Relaxed point defects in Ag3SbSe4 (I-42m)

Each is one defect in a periodic cell, named by the atoms that it adds and removes. Nearby atoms may have rearranged, and its site needn't be the most stable one. Unless it was free, the lattice is the bulk crystal's, which may come from another functional.

One interstitial H atom (Ag18HSb6Se24, charge +1), loosely relaxed in HSE06:
49
Lattice="3.0379 -9.1136 -5.9952 3.0379 9.1136 -5.9952 9.1136 -3.0379 5.9952" pbc="T T T"
Ag 6.077 -3.054 -9.074
Ag 5.522 2.728 -8.386
Se 7.561 -4.66 -7.537
Se 4.651 -1.53 -7.448
Se 10.716 -1.469 -7.428
Se 7.503 1.365 -7.449
Se 4.474 4.819 -7.432
Sb 6.213 -6.194 -6.132
Ag 9.133 -3.104 -6.014
Sb 6.075 -0.084 -5.967
Sb 12.15 -0.019 -5.972
Ag 3.061 3.007 -6.036
Ag 9.083 3.009 -6.02
Sb 6.077 6.085 -5.97
Ag 3.071 9.041 -5.959
Se 4.765 -4.535 -4.751
Se 4.657 1.414 -4.553
Se 7.529 4.623 -4.558
Se 7.58 -7.503 -4.522
Se 10.754 -4.636 -4.529
Se 7.515 -1.528 -4.523
Se 13.67 -1.424 -4.537
Se 10.644 1.365 -4.539
Se 4.696 7.534 -4.472
H 4.05 -5.608 -4.034
Ag 11.958 3.095 -3.125
Ag 6.176 -9.107 -2.987
Ag 9.206 -6.068 -2.982
Ag 12.256 -3.068 -3.015
Ag 9.094 -0.101 -2.957
Ag 3.072 -0.036 -3.043
Ag 6.154 2.979 -3.042
Ag 9.091 6.046 -2.976
Ag 6.108 -3.06 -2.886
Se 10.565 -7.77 -1.502
Se 10.592 -1.661 -1.469
Se 1.609 1.525 -1.474
Se 7.689 1.561 -1.461
Se 7.701 -4.552 -1.449
Se 4.478 -1.599 -1.449
Se 10.546 4.489 -1.423
Ag 11.904 -5.963 -0.154
Sb 9.099 -3.045 -0.013
Ag 6.102 -0.04 -0.006
Sb 9.119 3.009 0.006
Se 10.508 -4.465 1.488
Se 7.659 -1.637 1.463
Se 10.556 1.556 1.451
Ag 9.16 -0.082 2.956

One interstitial H atom (Ag18HSb6Se24, atomic moments summing to 0.7 μB), loosely relaxed in HSE06:
49
Lattice="3.0379 -9.1136 -5.9952 3.0379 9.1136 -5.9952 9.1136 -3.0379 5.9952" pbc="T T T"
Ag 6.084 -3.138 -9
Ag 5.551 2.706 -8.413
Se 7.535 -4.718 -7.486
Se 4.654 -1.518 -7.464
Se 7.536 1.347 -7.465
Se 10.706 -1.504 -7.393
Se 4.499 4.804 -7.438
Sb 6.088 -6.176 -6.01
Ag 9.088 -3.159 -6.019
Sb 6.088 -0.089 -5.98
Sb 12.174 -0.032 -5.996
Ag 3.079 3.004 -6.039
Ag 9.118 2.997 -6.029
Sb 6.086 6.082 -5.955
Se 4.607 -4.246 -4.617
Se 13.698 -1.446 -4.565
Se 4.664 1.4 -4.557
Se 7.532 4.593 -4.562
Se 7.62 -7.603 -4.539
Se 10.769 -4.64 -4.524
Se 7.529 -1.518 -4.523
Se 10.683 1.362 -4.543
Se 4.658 7.487 -4.463
H 3.897 -5.317 -3.869
Ag 9.156 -6.1 -3.06
Ag 3.086 -0.098 -3.086
Ag 6.194 -9.151 -3.018
Ag 12.269 -3.051 -3.024
Ag 9.113 -0.098 -2.969
Ag 6.094 2.999 -3.018
Ag 9.082 6.053 -2.994
Ag 6.114 -3.019 -2.833
Se 10.554 -7.782 -1.55
Se 1.641 1.474 -1.568
Se 7.717 -4.554 -1.479
Se 10.595 -1.665 -1.469
Se 7.713 1.581 -1.503
Se 4.47 -1.564 -1.398
Se 10.551 4.511 -1.418
Ag 11.917 -6.029 -0.159
Sb 9.095 -3.051 -0.014
Ag 0.128 -0.044 -0.032
Ag 6.149 0.005 -0.019
Sb 9.129 3.012 -0.002
Se 10.511 -4.499 1.436
Se 7.645 -1.634 1.437
Se 10.56 1.552 1.439
Ag 8.934 -6 2.893
Ag 9.186 -0.103 2.95

One interstitial H atom (Ag18HSb6Se24, charge -1), loosely relaxed in HSE06:
49
Lattice="3.0379 -9.1136 -5.9952 3.0379 9.1136 -5.9952 9.1136 -3.0379 5.9952" pbc="T T T"
Ag 6.124 -3.053 -9.16
Ag 6.05 3.04 -8.94
Se 7.485 -4.618 -7.473
Se 4.76 -1.484 -7.489
Se 7.559 1.466 -7.424
Se 4.621 4.64 -7.402
Se 10.611 -1.45 -7.253
Sb 6.011 -6.041 -6.016
Sb 6.111 0.011 -5.987
Ag 8.969 -3.086 -5.878
Ag 3.15 -2.897 -5.923
Sb 12.139 0.012 -5.897
Se 7.474 -7.532 -4.662
Se 10.699 -4.707 -4.552
Se 4.644 1.449 -4.559
Se 7.564 4.663 -4.565
Se 4.719 7.579 -4.56
Se 4.614 -4.627 -4.514
Se 13.599 -1.457 -4.487
Se 10.679 1.435 -4.464
Se 7.471 -1.404 -4.433
H 9.2 -9.195 -3.346
Ag 9.174 -6.287 -3.064
Ag 2.993 -0.021 -3.09
Ag 6.059 3.104 -3.054
Ag 12.199 -3.195 -3.029
Ag 6.173 -9.091 -2.941
Ag 6.213 -3.202 -2.926
Ag 9.23 -0.137 -2.896
Ag 9.04 6.064 -2.86
Se 4.479 -1.665 -1.611
Se 7.724 1.633 -1.61
Se 7.862 -4.586 -1.512
Se 10.63 -1.78 -1.48
Se 1.596 1.605 -1.527
Se 10.588 4.482 -1.475
Se 10.568 -7.599 -1.247
Ag 5.99 0.087 -0.344
Ag 6.185 -6.01 -0.064
Ag 12.084 -0.089 -0.082
Ag 12.155 -12.112 -0.025
Sb 3.082 -3.013 -0.027
Sb 9.114 3.027 -0.05
Sb 8.986 -2.946 0.101
Se 10.538 -4.492 1.414
Se 10.539 1.567 1.409
Se 7.044 -0.984 1.846
Ag 9.167 -6.08 2.968
Ag 9.106 0.088 3.083
